Relaxed point defects in MgZnSe6Al2Te2Ga2 (P-3m1)

Each is one defect in a periodic cell, named by the atoms that it adds and removes. Nearby atoms may have rearranged, and its site needn't be the most stable one. Unless it was free, the lattice is the bulk crystal's, which may come from another functional.

Ga in place of one Mg atom (Al14Ga15Mg6Se42Te14Zn7, charge -1), relaxed in r2SCAN+rVV10:
98
Lattice="1.9808 10.2925 0 9.904 3.4308 0 3.9616 0 -26.1692" pbc="T T T"
Se 7.932 2.288 -24.773
Se 5.937 5.719 -24.777
Se 9.902 5.727 -24.773
Se 11.885 9.145 -24.762
Se 13.877 5.696 -24.743
Se 7.908 9.167 -24.743
Se 13.865 12.58 -24.749
Al 7.923 2.294 -22.478
Al 5.938 5.74 -22.481
Al 9.922 5.713 -22.477
Al 7.947 9.16 -22.45
Al 11.885 9.161 -22.463
Al 13.874 12.583 -22.462
Al 3.972 2.307 -22.45
Se 5.953 1.155 -21.462
Se 7.922 4.578 -21.483
Se 11.892 4.565 -21.461
Se 5.957 8.008 -21.467
Se 11.861 11.432 -21.452
Se 9.946 7.966 -21.444
Se 13.868 8.063 -21.446
Te 3.97 2.301 -18.018
Te 7.937 2.3 -18.016
Te 5.951 5.731 -18.022
Te 9.911 5.728 -18.02
Te 7.935 9.161 -18.021
Te 11.897 9.161 -18.026
Te 13.871 12.591 -18.021
Ga 3.975 4.582 -16.723
Ga 7.933 4.581 -16.719
Ga 11.896 4.579 -16.725
Ga 5.957 8.011 -16.726
Ga 9.922 8.011 -16.73
Ga 7.94 11.443 -16.726
Ga 11.9 11.436 -16.722
Se 3.961 4.575 -14.396
Se 7.916 4.578 -14.392
Se 11.879 4.581 -14.398
Se 5.932 8.002 -14.398
Se 9.894 8.008 -14.404
Se 7.913 11.439 -14.4
Se 11.879 11.439 -14.395
Zn 5.951 3.428 -13.073
Zn 9.907 3.439 -13.08
Zn 3.965 6.851 -13.078
Zn 7.923 6.861 -13.085
Zn 11.883 6.872 -13.094
Zn 5.939 10.285 -13.09
Zn 9.895 10.294 -13.098
Se 3.967 2.284 -11.776
Se 7.933 2.284 -11.771
Se 5.952 5.714 -11.766
Se 9.915 5.721 -11.772
Se 3.967 9.142 -11.773
Se 7.93 9.145 -11.779
Se 11.885 9.148 -11.776
Ga 7.913 9.143 -9.452
Ga 3.947 2.287 -9.449
Ga 7.905 2.281 -9.445
Ga 5.925 5.712 -9.441
Ga 9.889 5.714 -9.444
Ga 3.952 9.145 -9.446
Ga 11.872 9.142 -9.449
Te 1.974 1.133 -8.152
Te 7.912 4.562 -8.151
Te 5.936 7.996 -8.152
Te 9.895 7.995 -8.151
Te 7.91 11.423 -8.155
Te 11.877 11.422 -8.155
Te 3.949 4.562 -8.147
Se 3.99 2.294 -4.723
Se 1.98 5.666 -4.73
Se 9.892 5.719 -4.708
Se 5.905 5.759 -4.732
Se 7.926 9.149 -4.697
Se 3.957 9.161 -4.713
Se 9.896 12.573 -4.717
Al 1.976 1.145 -3.714
Al 3.963 4.566 -3.715
Al 7.904 4.565 -3.724
Al 5.928 8.013 -3.702
Al 9.91 7.988 -3.697
Al 7.929 11.432 -3.699
Al 11.876 11.42 -3.725
Se 1.978 1.147 -1.427
Se 3.959 4.583 -1.416
Se 7.936 4.56 -1.431
Se 1.968 8.032 -1.432
Se 5.942 8.001 -1.405
Se 9.906 8.008 -1.401
Se 7.911 11.44 -1.404
Mg 1.982 3.425 -0.004
Mg 5.944 3.442 -0.008
Ga 9.903 3.433 0.001
Mg 7.932 6.85 -0.002
Mg 3.947 6.878 -0.009
Mg 5.936 10.287 0.001
Mg 9.898 10.302 -0.005

Ga in place of one Zn atom (Al14Ga15Mg7Se42Te14Zn6, charge +1), relaxed in r2SCAN+rVV10:
98
Lattice="1.9808 10.2925 0 9.904 3.4308 0 3.9616 0 -26.1692" pbc="T T T"
Se 7.925 2.287 -24.77
Se 5.945 5.716 -24.769
Se 9.905 5.717 -24.769
Se 13.867 5.717 -24.771
Se 7.925 9.148 -24.771
Se 11.887 9.148 -24.769
Se 13.867 12.578 -24.771
Al 3.954 2.287 -22.486
Al 7.915 2.286 -22.484
Al 5.934 5.716 -22.484
Al 9.896 5.716 -22.484
Al 7.916 9.148 -22.486
Al 11.877 9.147 -22.484
Al 13.857 12.578 -22.487
Se 5.938 1.139 -21.468
Se 7.919 4.569 -21.465
Se 11.882 4.568 -21.469
Se 5.939 8 -21.469
Se 9.9 8 -21.467
Se 13.862 8 -21.465
Se 11.881 11.431 -21.466
Te 3.97 2.304 -18.031
Te 7.915 2.29 -17.996
Te 5.944 5.741 -17.996
Te 9.92 5.721 -17.999
Te 7.93 9.156 -18.033
Te 11.892 9.158 -18.01
Te 13.863 12.588 -18.029
Ga 3.971 4.576 -16.721
Ga 7.934 4.58 -16.73
Ga 11.923 4.567 -16.741
Ga 5.951 8.037 -16.741
Ga 9.912 8.012 -16.728
Ga 7.91 11.426 -16.736
Ga 11.897 11.438 -16.723
Se 3.967 4.565 -14.391
Se 7.914 4.573 -14.403
Se 11.898 4.562 -14.392
Se 5.941 8.026 -14.391
Se 9.888 8.001 -14.396
Se 7.905 11.42 -14.389
Se 11.887 11.443 -14.393
Zn 5.958 3.435 -13.063
Zn 9.866 3.431 -13.088
Zn 3.958 6.835 -13.101
Zn 7.951 6.815 -13.083
Zn 11.875 6.886 -13.1
Ga 5.94 10.28 -13.09
Zn 9.932 10.276 -13.084
Se 3.971 2.253 -11.783
Se 7.927 2.263 -11.776
Se 5.949 5.715 -11.781
Se 9.928 5.707 -11.777
Se 7.912 9.145 -11.783
Se 11.898 9.136 -11.775
Se 3.98 9.155 -11.785
Ga 5.937 5.716 -9.45
Ga 3.958 2.257 -9.434
Ga 7.915 2.28 -9.446
Ga 9.898 5.712 -9.445
Ga 11.88 9.143 -9.448
Ga 3.973 9.162 -9.437
Ga 7.898 9.154 -9.436
Te 3.962 4.552 -8.175
Te 7.92 4.564 -8.163
Te 9.897 8.001 -8.174
Te 11.897 11.428 -8.172
Te 1.981 1.139 -8.141
Te 5.938 7.993 -8.147
Te 7.926 11.422 -8.142
Se 3.966 2.291 -4.706
Se 1.986 5.722 -4.708
Se 5.945 5.722 -4.705
Se 9.908 5.723 -4.703
Se 3.966 9.154 -4.702
Se 7.927 9.154 -4.704
Se 9.907 12.583 -4.704
Al 1.99 1.145 -3.684
Al 3.969 4.574 -3.687
Al 7.93 4.575 -3.687
Al 5.951 8.005 -3.685
Al 9.913 8.007 -3.687
Al 7.93 11.437 -3.685
Al 11.893 11.435 -3.687
Se 1.978 1.144 -1.4
Se 3.959 4.575 -1.402
Se 7.921 4.575 -1.402
Se 1.978 8.005 -1.402
Se 5.94 8.006 -1.4
Se 9.901 8.006 -1.401
Se 7.921 11.436 -1.4
Mg -0.001 -0.001 -0.002
Mg 1.98 3.431 -0.001
Mg 5.942 3.431 -0.001
Mg 3.961 6.861 -0.001
Mg 7.923 6.861 0
Mg 5.943 10.292 0
Mg 9.905 10.291 0

Ga in place of one Al atom (Al13Ga15Mg7Se42Te14Zn7, charge -2), relaxed in r2SCAN+rVV10:
98
Lattice="1.9808 10.2925 0 9.904 3.4308 0 3.9616 0 -26.1692" pbc="T T T"
Mg 3.959 0.013 -26.136
Mg 5.91 3.417 -26.124
Mg 9.895 3.428 -26.149
Mg 11.891 6.85 -26.131
Mg 7.915 6.858 -26.139
Mg 9.9 10.29 -26.142
Mg 13.858 10.291 -26.142
Se 7.915 2.286 -24.768
Se 5.93 5.723 -24.766
Se 9.897 5.701 -24.777
Se 13.85 5.708 -24.788
Se 7.934 9.144 -24.774
Se 11.879 9.15 -24.764
Se 13.866 12.577 -24.775
Al 7.938 2.276 -22.462
Al 9.914 5.652 -22.473
Al 5.903 5.8 -22.462
Al 8.032 9.141 -22.469
Al 11.902 9.2 -22.458
Al 13.877 12.613 -22.472
Ga 4.056 2.338 -22.381
Se 7.872 4.583 -21.514
Se 9.964 7.928 -21.493
Se 6.003 8.07 -21.502
Se 11.902 11.479 -21.491
Se 11.786 4.502 -21.433
Se 13.853 8.252 -21.388
Se 8.136 11.3 -21.387
Te 3.98 2.308 -18.047
Te 7.961 2.312 -18.044
Te 9.927 5.741 -18.034
Te 5.971 5.753 -18.035
Te 7.951 9.163 -18.038
Te 11.902 9.177 -18.043
Te 13.895 12.604 -18.029
Ga 3.99 4.595 -16.757
Ga 7.957 11.452 -16.761
Ga 7.944 4.588 -16.736
Ga 11.912 4.594 -16.741
Ga 5.98 8.028 -16.728
Ga 9.939 8.021 -16.739
Ga 11.916 11.45 -16.741
Se 3.96 4.573 -14.421
Se 7.918 4.58 -14.399
Se 11.875 4.578 -14.408
Se 5.929 8.001 -14.393
Se 9.888 8.005 -14.405
Se 7.911 11.437 -14.425
Se 11.879 11.439 -14.408
Zn 5.952 3.428 -13.107
Zn 9.903 3.437 -13.092
Zn 3.965 6.848 -13.098
Zn 7.919 6.86 -13.091
Zn 11.887 6.868 -13.119
Zn 5.939 10.284 -13.104
Zn 9.896 10.292 -13.128
Se 3.971 2.283 -11.789
Se 7.929 2.278 -11.782
Se 5.949 5.709 -11.773
Se 9.916 5.72 -11.778
Se 3.964 9.141 -11.777
Se 7.931 9.148 -11.782
Se 11.89 9.144 -11.787
Ga 3.929 2.273 -9.46
Ga 7.886 2.267 -9.453
Ga 9.872 5.699 -9.451
Ga 3.924 9.136 -9.451
Ga 7.889 9.132 -9.455
Ga 11.854 9.131 -9.459
Ga 5.904 5.699 -9.446
Te 7.893 4.547 -8.151
Te 5.91 7.984 -8.153
Te 9.875 7.981 -8.156
Te 7.888 11.412 -8.151
Te 11.854 11.408 -8.153
Te 1.954 1.121 -8.149
Te 3.924 4.548 -8.148
Se 3.953 2.29 -4.697
Se 1.975 5.717 -4.694
Se 5.923 5.719 -4.699
Se 9.892 5.72 -4.699
Se 3.949 9.15 -4.701
Se 7.907 9.147 -4.698
Se 9.896 12.566 -4.702
Al 1.969 1.137 -3.684
Al 3.951 4.566 -3.675
Al 7.907 4.562 -3.69
Al 5.928 7.997 -3.679
Al 9.892 8.001 -3.684
Al 7.914 11.428 -3.684
Al 11.878 11.43 -3.679
Se 1.977 1.142 -1.403
Se 3.939 4.569 -1.393
Se 7.912 4.57 -1.41
Se 1.975 8.012 -1.396
Se 5.939 7.997 -1.395
Se 9.893 8.012 -1.403
Se 7.915 11.433 -1.401

Al in place of one Se atom (Al15Ga14Mg7Se41Te14Zn7, charge +1), loosely relaxed in r2SCAN+rVV10:
98
Lattice="1.9808 10.2925 0 9.904 3.4308 0 3.9616 0 -26.1692" pbc="T T T"
Se 7.955 2.29 -24.787
Se 5.972 5.721 -24.798
Se 9.933 5.718 -24.796
Se 13.895 5.719 -24.801
Se 7.955 9.15 -24.789
Se 11.918 9.145 -24.801
Se 13.896 12.578 -24.802
Al 4.039 2.257 -22.52
Al 8.001 2.259 -22.504
Al 6.016 5.68 -22.516
Al 9.986 5.682 -22.513
Al 8.001 9.12 -22.507
Al 11.979 9.108 -22.519
Al 13.948 12.547 -22.52
Se 6.02 1.113 -21.5
Se 8.004 4.548 -21.495
Se 11.979 4.534 -21.51
Se 6.024 7.96 -21.511
Se 10.001 7.966 -21.51
Se 13.957 7.957 -21.499
Se 11.981 11.389 -21.514
Te 8.238 2.161 -18.323
Te 8.206 9.035 -18.297
Te 10.293 5.502 -18.18
Te 12.322 8.984 -18.105
Te 14.28 12.531 -18.126
Te 6.205 5.647 -17.969
Te 4.453 2.186 -17.721
Ga 10.192 7.853 -17.131
Ga 8.261 4.386 -16.953
Ga 12.229 11.377 -17.046
Ga 12.252 4.456 -16.759
Ga 6.345 7.976 -16.77
Ga 8.537 11.16 -16.671
Ga 4.3 4.511 -16.533
Se 10.043 7.969 -14.776
Se 11.985 11.358 -14.69
Se 7.917 4.303 -14.622
Al 9.661 10.458 -14.565
Se 12.09 4.536 -14.405
Se 6.16 8.062 -14.436
Se 4.03 4.555 -14.182
Zn 8.064 6.676 -13.826
Zn 9.99 3.464 -13.624
Zn 11.79 6.873 -13.086
Zn 3.643 6.713 -12.722
Zn 5.631 10.146 -12.634
Zn 5.57 3.67 -12.258
Zn 9.336 10.586 -12.233
Se 9.671 5.788 -12.016
Se 3.558 9.103 -11.803
Se 11.474 9.201 -11.694
Se 3.678 2.266 -11.596
Se 7.668 2.585 -11.575
Se 5.751 5.983 -11.569
Se 7.574 9.124 -11.537
Ga 9.517 5.89 -9.657
Ga 3.586 9.223 -9.436
Ga 11.567 9.236 -9.359
Ga 3.633 2.377 -9.25
Ga 7.537 2.473 -9.244
Ga 5.582 5.872 -9.247
Ga 7.535 9.305 -9.221
Te 1.536 1.244 -8.246
Te 9.576 8.057 -8.152
Te 7.667 4.804 -8.087
Te 11.547 11.529 -8.103
Te 3.62 4.669 -8.017
Te 5.522 8.167 -7.997
Te 7.593 11.573 -7.941
Se 3.895 2.344 -4.694
Se 1.924 5.777 -4.707
Se 5.885 5.772 -4.709
Se 9.857 5.771 -4.708
Se 3.9 9.215 -4.697
Se 7.87 9.2 -4.714
Se 9.848 12.637 -4.709
Al 1.926 1.195 -3.676
Al 3.911 4.626 -3.689
Al 7.88 4.628 -3.697
Al 5.891 8.056 -3.697
Al 9.859 8.05 -3.697
Al 7.873 11.484 -3.697
Al 11.836 11.488 -3.692
Se 1.984 1.161 -1.398
Se 3.965 4.593 -1.41
Se 7.925 4.589 -1.418
Se 1.982 8.021 -1.413
Se 5.944 8.023 -1.417
Se 9.906 8.02 -1.417
Se 7.923 11.451 -1.417
Mg 0.016 0.007 -0.015
Mg 1.997 3.442 -0.012
Mg 5.958 3.438 -0.016
Mg 3.979 6.873 -0.014
Mg 7.938 6.867 -0.022
Mg 5.96 10.301 -0.01
Mg 9.919 10.299 -0.022

Al in place of one Se atom (Al15Ga14Mg7Se41Te14Zn7, charge +3), relaxed in r2SCAN+rVV10:
98
Lattice="1.9808 10.2925 0 9.904 3.4308 0 3.9616 0 -26.1692" pbc="T T T"
Mg 13.872 10.333 -26.163
Mg 9.842 3.491 -26.129
Mg 7.919 6.895 -26.146
Mg 9.946 10.368 -26.129
Se 5.934 5.735 -24.78
Se 11.92 9.167 -24.759
Se 7.815 2.328 -24.729
Se 9.976 5.775 -24.743
Se 7.846 9.295 -24.623
Se 13.951 12.767 -24.65
Al 3.994 0.655 -24.503
Al 5.951 5.664 -22.465
Al 7.919 2.252 -22.405
Al 9.912 5.683 -22.418
Al 11.9 9.078 -22.448
Al 3.976 2.029 -22.341
Al 7.955 9.127 -22.28
Al 13.848 12.567 -22.308
Se 13.889 7.848 -21.57
Se 7.927 4.549 -21.456
Se 5.937 7.938 -21.416
Se 9.953 7.947 -21.411
Se 11.878 11.359 -21.447
Se 6.052 1.092 -21.257
Se 11.795 4.524 -21.279
Te 3.975 2.309 -17.988
Te 7.957 2.308 -17.986
Te 5.962 5.724 -17.995
Te 9.916 5.732 -17.982
Te 7.95 9.154 -17.989
Te 11.912 9.165 -18.004
Te 13.885 12.588 -17.989
Ga 3.985 4.59 -16.699
Ga 7.945 4.584 -16.691
Ga 11.908 4.58 -16.707
Ga 5.969 8.007 -16.71
Ga 9.943 8.016 -16.706
Ga 7.952 11.447 -16.719
Ga 11.913 11.439 -16.702
Se 3.974 4.582 -14.373
Se 7.937 4.587 -14.367
Se 11.892 4.587 -14.381
Se 5.948 8.008 -14.384
Se 9.915 8.014 -14.381
Se 11.896 11.445 -14.377
Se 7.93 11.451 -14.392
Zn 5.952 3.438 -13.057
Zn 3.96 6.86 -13.057
Zn 7.919 6.87 -13.062
Zn 11.885 6.871 -13.051
Zn 5.938 10.295 -13.115
Zn 9.893 10.298 -13.112
Zn 9.91 3.44 -13.048
Se 3.955 2.287 -11.767
Se 7.918 2.286 -11.765
Se 5.932 5.721 -11.758
Se 9.894 5.724 -11.759
Se 3.955 9.15 -11.762
Se 7.907 9.155 -11.774
Se 11.866 9.154 -11.764
Ga 3.94 2.294 -9.442
Ga 7.894 2.291 -9.439
Ga 5.91 5.729 -9.433
Ga 9.877 5.727 -9.433
Ga 3.936 9.159 -9.438
Ga 7.9 9.158 -9.45
Ga 11.855 9.153 -9.44
Te 1.963 1.152 -8.151
Te 3.936 4.574 -8.155
Te 7.898 4.575 -8.152
Te 5.927 8.014 -8.154
Te 9.88 8.008 -8.151
Te 7.903 11.434 -8.152
Te 11.867 11.436 -8.151
Se 4.025 2.354 -4.763
Se 1.949 5.714 -4.764
Se 5.903 5.832 -4.794
Se 3.949 9.206 -4.76
Se 9.896 5.783 -4.748
Se 7.922 9.217 -4.657
Se 9.883 12.626 -4.731
Al 2.026 1.224 -3.847
Al 3.97 4.634 -3.78
Al 7.871 4.659 -3.849
Al 11.878 11.436 -3.833
Al 9.893 8.031 -3.697
Al 5.918 8.08 -3.73
Al 7.938 11.498 -3.665
Se 2.114 1.276 -1.523
Se 4.028 4.68 -1.47
Se 7.762 4.717 -1.527
Se 1.968 7.926 -1.508
Se 9.89 7.996 -1.368
Se 5.816 8.145 -1.414
Se 7.955 11.518 -1.346
Mg 9.881 3.505 -1.033
Mg 2.098 3.575 -0.18
Mg 7.773 7.019 -0.178

Al in place of one Se atom (Al15Ga14Mg7Se41Te14Zn7, charge -1), relaxed in r2SCAN+rVV10:
98
Lattice="1.9808 10.2925 0 9.904 3.4308 0 3.9616 0 -26.1692" pbc="T T T"
Mg 5.931 3.411 -26.051
Mg 9.892 3.43 -26.135
Mg 7.909 6.867 -26.132
Mg 11.877 6.865 -26.137
Mg 5.95 10.3 -26.052
Mg 13.853 10.293 -26.13
Mg 9.876 10.306 -26.043
Se 9.896 5.722 -24.778
Se 13.868 12.574 -24.75
Se 7.961 2.323 -24.702
Se 5.921 5.708 -24.746
Se 13.807 5.739 -24.706
Se 7.918 9.095 -24.698
Se 11.873 9.163 -24.743
Al 9.885 5.719 -22.483
Al 13.908 12.558 -22.451
Al 3.833 2.322 -22.354
Al 5.871 5.666 -22.447
Al 11.846 9.21 -22.443
Al 7.985 2.369 -22.346
Al 7.919 9.028 -22.341
Al 5.925 1.138 -21.658
Se 11.757 4.525 -21.453
Se 7.93 4.693 -21.446
Se 5.898 7.887 -21.435
Se 9.978 7.925 -21.443
Se 13.763 8.065 -21.434
Se 11.977 11.47 -21.442
Te 7.932 2.298 -18.054
Te 7.93 9.164 -18.05
Te 3.972 2.294 -18.049
Te 5.95 5.732 -18.043
Te 9.91 5.729 -18.04
Te 11.896 9.16 -18.038
Te 13.871 12.593 -18.048
Ga 3.981 4.582 -16.754
Ga 7.934 4.582 -16.753
Ga 11.894 4.577 -16.757
Ga 5.948 8.014 -16.758
Ga 9.921 8.01 -16.754
Ga 11.903 11.44 -16.754
Ga 7.942 11.443 -16.747
Se 3.962 4.574 -14.425
Se 7.923 4.575 -14.425
Se 11.889 4.587 -14.428
Se 5.942 8.01 -14.428
Se 9.898 8.014 -14.425
Se 7.917 11.442 -14.421
Se 11.88 11.441 -14.426
Zn 5.951 3.431 -13.11
Zn 9.914 3.434 -13.129
Zn 3.967 6.855 -13.125
Zn 7.927 6.861 -13.124
Zn 11.885 6.869 -13.122
Zn 5.937 10.288 -13.121
Zn 9.897 10.293 -13.121
Se 3.968 2.281 -11.803
Se 7.933 2.282 -11.803
Se 5.951 5.713 -11.804
Se 9.913 5.712 -11.808
Se 3.965 9.139 -11.807
Se 7.925 9.143 -11.802
Se 11.888 9.146 -11.806
Ga 3.951 2.279 -9.481
Ga 7.91 2.278 -9.479
Ga 5.929 5.712 -9.48
Ga 9.896 5.708 -9.484
Ga 3.952 9.142 -9.483
Ga 7.915 9.143 -9.479
Ga 11.874 9.143 -9.482
Te 1.978 1.129 -8.187
Te 3.955 4.561 -8.185
Te 7.918 4.563 -8.187
Te 5.939 7.994 -8.186
Te 9.901 7.989 -8.187
Te 7.918 11.422 -8.182
Te 11.883 11.423 -8.183
Se 3.952 2.289 -4.673
Se 1.978 5.727 -4.692
Se 5.94 5.724 -4.684
Se 9.912 5.718 -4.672
Se 3.961 9.164 -4.674
Se 7.924 9.152 -4.692
Se 9.9 12.583 -4.69
Al 3.961 4.579 -3.656
Al 7.925 4.573 -3.657
Al 5.948 8.008 -3.654
Al 9.907 8.008 -3.657
Al 7.927 11.435 -3.656
Al 11.887 11.437 -3.657
Al 1.985 1.145 -3.62
Se 3.936 4.572 -1.381
Se 7.923 4.569 -1.382
Se 1.967 8.018 -1.38
Se 5.932 8.023 -1.379
Se 9.903 8.002 -1.379
Se 7.902 11.43 -1.379
Se 1.969 1.145 -1.336

Al in place of one Se atom (Al15Ga14Mg7Se41Te14Zn7, charge +2, atomic moments summing to 0.5 μB), loosely relaxed in r2SCAN+rVV10:
98
Lattice="1.9808 10.2925 0 9.904 3.4308 0 3.9616 0 -26.1692" pbc="T T T"
Mg 13.88 10.348 -26.154
Mg 9.841 3.489 -26.129
Mg 7.913 6.906 -26.139
Mg 9.945 10.356 -26.126
Se 5.934 5.726 -24.781
Se 11.925 9.161 -24.761
Se 7.812 2.317 -24.729
Se 9.975 5.772 -24.745
Se 7.845 9.3 -24.623
Se 13.938 12.771 -24.642
Al 3.983 0.688 -24.52
Al 5.943 5.655 -22.462
Al 7.908 2.241 -22.4
Al 9.916 5.671 -22.416
Al 11.899 9.062 -22.447
Al 3.972 2.014 -22.333
Al 7.953 9.122 -22.283
Al 13.84 12.563 -22.305
Se 13.887 7.847 -21.563
Se 7.924 4.542 -21.462
Se 11.871 11.345 -21.457
Se 5.933 7.93 -21.423
Se 9.948 7.935 -21.418
Se 11.789 4.513 -21.268
Se 6.049 1.079 -21.25
Te 3.974 2.307 -17.989
Te 7.955 2.311 -17.981
Te 5.96 5.721 -17.993
Te 9.914 5.731 -17.978
Te 7.948 9.151 -17.986
Te 11.912 9.162 -18.001
Te 13.884 12.584 -17.985
Ga 3.985 4.587 -16.687
Ga 7.944 4.586 -16.677
Ga 11.908 4.578 -16.698
Ga 5.97 8.002 -16.699
Ga 9.942 8.015 -16.696
Ga 7.951 11.445 -16.712
Ga 11.91 11.436 -16.691
Se 3.968 4.581 -14.368
Se 7.93 4.586 -14.359
Se 11.886 4.586 -14.377
Se 5.941 8.007 -14.379
Se 9.909 8.012 -14.376
Se 11.889 11.445 -14.372
Se 7.924 11.45 -14.39
Zn 5.951 3.438 -13.056
Zn 3.959 6.859 -13.057
Zn 7.919 6.871 -13.061
Zn 11.887 6.871 -13.052
Zn 5.938 10.294 -13.115
Zn 9.894 10.297 -13.112
Zn 9.91 3.439 -13.048
Se 3.961 2.286 -11.768
Se 7.923 2.286 -11.766
Se 5.937 5.721 -11.758
Se 9.901 5.724 -11.758
Se 3.961 9.151 -11.764
Se 7.914 9.156 -11.777
Se 11.873 9.154 -11.765
Ga 7.902 9.16 -9.459
Ga 3.941 2.295 -9.449
Ga 7.895 2.291 -9.447
Ga 5.909 5.731 -9.44
Ga 9.879 5.728 -9.439
Ga 3.935 9.159 -9.446
Ga 11.857 9.155 -9.447
Te 3.937 4.574 -8.154
Te 7.898 4.576 -8.151
Te 5.929 8.017 -8.157
Te 9.882 8.011 -8.151
Te 7.904 11.434 -8.154
Te 11.868 11.436 -8.15
Te 1.965 1.151 -8.149
Se 4.036 2.362 -4.772
Se 5.902 5.835 -4.795
Se 9.898 5.789 -4.763
Se 3.95 9.205 -4.768
Se 1.949 5.729 -4.744
Se 7.924 9.215 -4.654
Se 9.887 12.62 -4.739
Al 2.032 1.226 -3.876
Al 7.874 4.655 -3.871
Al 3.972 4.638 -3.777
Al 11.881 11.451 -3.814
Al 9.896 8.028 -3.699
Al 5.916 8.082 -3.732
Al 7.942 11.5 -3.669
Se 2.146 1.281 -1.558
Se 7.747 4.715 -1.554
Se 4.023 4.689 -1.467
Se 1.969 7.976 -1.489
Se 9.894 7.999 -1.368
Se 5.819 8.137 -1.416
Se 7.958 11.515 -1.349
Mg 9.896 3.574 -1.019
Mg 2.095 3.556 -0.182
Mg 7.782 7.003 -0.182

Al in place of one Te atom (Al15Ga14Mg7Se42Te13Zn7, charge +1), loosely relaxed in r2SCAN+rVV10:
98
Lattice="1.9808 10.2925 0 9.904 3.4308 0 3.9616 0 -26.1692" pbc="T T T"
Se 7.878 2.315 -24.8
Se 5.895 5.747 -24.794
Se 9.862 5.747 -24.793
Se 13.822 5.747 -24.805
Se 7.879 9.179 -24.796
Se 11.843 9.178 -24.799
Se 13.824 12.613 -24.797
Al 3.887 2.336 -22.519
Al 7.847 2.339 -22.513
Al 5.86 5.761 -22.506
Al 9.828 5.772 -22.505
Al 7.841 9.2 -22.507
Al 11.81 9.206 -22.512
Al 13.795 12.635 -22.509
Se 5.865 1.195 -21.491
Se 7.846 4.619 -21.501
Se 11.82 4.632 -21.491
Se 5.865 8.045 -21.498
Se 13.784 8.038 -21.492
Se 9.833 8.062 -21.505
Se 11.816 11.494 -21.508
Te 7.678 2.417 -18.07
Te 9.59 5.973 -18.145
Te 7.562 9.242 -18.095
Te 11.683 9.526 -18.068
Te 5.513 5.668 -18.025
Te 13.705 13.033 -18.016
Ga 11.979 5.36 -17.111
Ga 13.272 7.646 -17.078
Ga 5.451 1.374 -17.015
Ga 9.671 8.299 -16.916
Ga 7.642 4.711 -16.828
Ga 5.586 8.062 -16.801
Ga 11.724 11.816 -16.683
Al 4.178 2.144 -15.02
Se 3.934 4.456 -14.682
Se 11.936 4.679 -14.728
Se 9.947 8.064 -14.564
Se 7.966 4.518 -14.502
Se 5.843 8.03 -14.412
Se 8.137 11.306 -14.427
Se 11.977 11.542 -14.355
Zn 7.936 6.852 -13.764
Zn 11.958 6.715 -13.128
Zn 10.227 10.12 -13.056
Zn 6.296 3.281 -12.882
Zn 6.447 10.091 -12.776
Zn 10.047 3.191 -12.686
Zn 4.274 6.863 -12.667
Se 10.043 5.543 -11.891
Se 4.162 2.154 -11.823
Se 6.203 5.577 -11.79
Se 8.27 8.851 -11.755
Se 12.17 8.996 -11.843
Se 4.242 9.123 -11.653
Se 10.084 12.338 -11.641
Ga 4.074 2.154 -9.466
Ga 6.054 5.587 -9.459
Ga 10.04 5.574 -9.549
Ga 12.02 9.034 -9.487
Ga 8.041 9.011 -9.441
Ga 4.094 9.04 -9.313
Ga 10.006 12.461 -9.308
Te 4.086 4.433 -8.191
Te 8.07 4.491 -8.164
Te 10.062 7.852 -8.226
Te 2.095 1.061 -8.144
Te 6.093 7.849 -8.127
Te 8.007 11.284 -8.133
Te 12.016 11.271 -8.117
Se 3.953 2.292 -4.73
Se 1.973 5.719 -4.728
Se 5.932 5.719 -4.732
Se 9.895 5.722 -4.73
Se 3.954 9.156 -4.734
Se 7.918 9.152 -4.729
Se 9.897 12.583 -4.737
Al 1.975 1.147 -3.709
Al 3.956 4.574 -3.707
Al 7.917 4.575 -3.712
Al 5.938 8.005 -3.713
Al 9.9 8.004 -3.708
Al 7.918 11.438 -3.711
Al 11.88 11.436 -3.712
Se 1.944 1.164 -1.428
Se 3.925 4.597 -1.426
Se 7.884 4.595 -1.431
Se 1.944 8.026 -1.431
Se 5.902 8.027 -1.432
Se 9.866 8.028 -1.427
Se 7.886 11.458 -1.43
Mg 1.94 3.458 -0.022
Mg 5.902 3.456 -0.019
Mg 9.863 3.455 -0.025
Mg 3.92 6.887 -0.016
Mg 7.88 6.888 -0.023
Mg 5.903 10.316 -0.022
Mg 9.864 10.321 -0.02
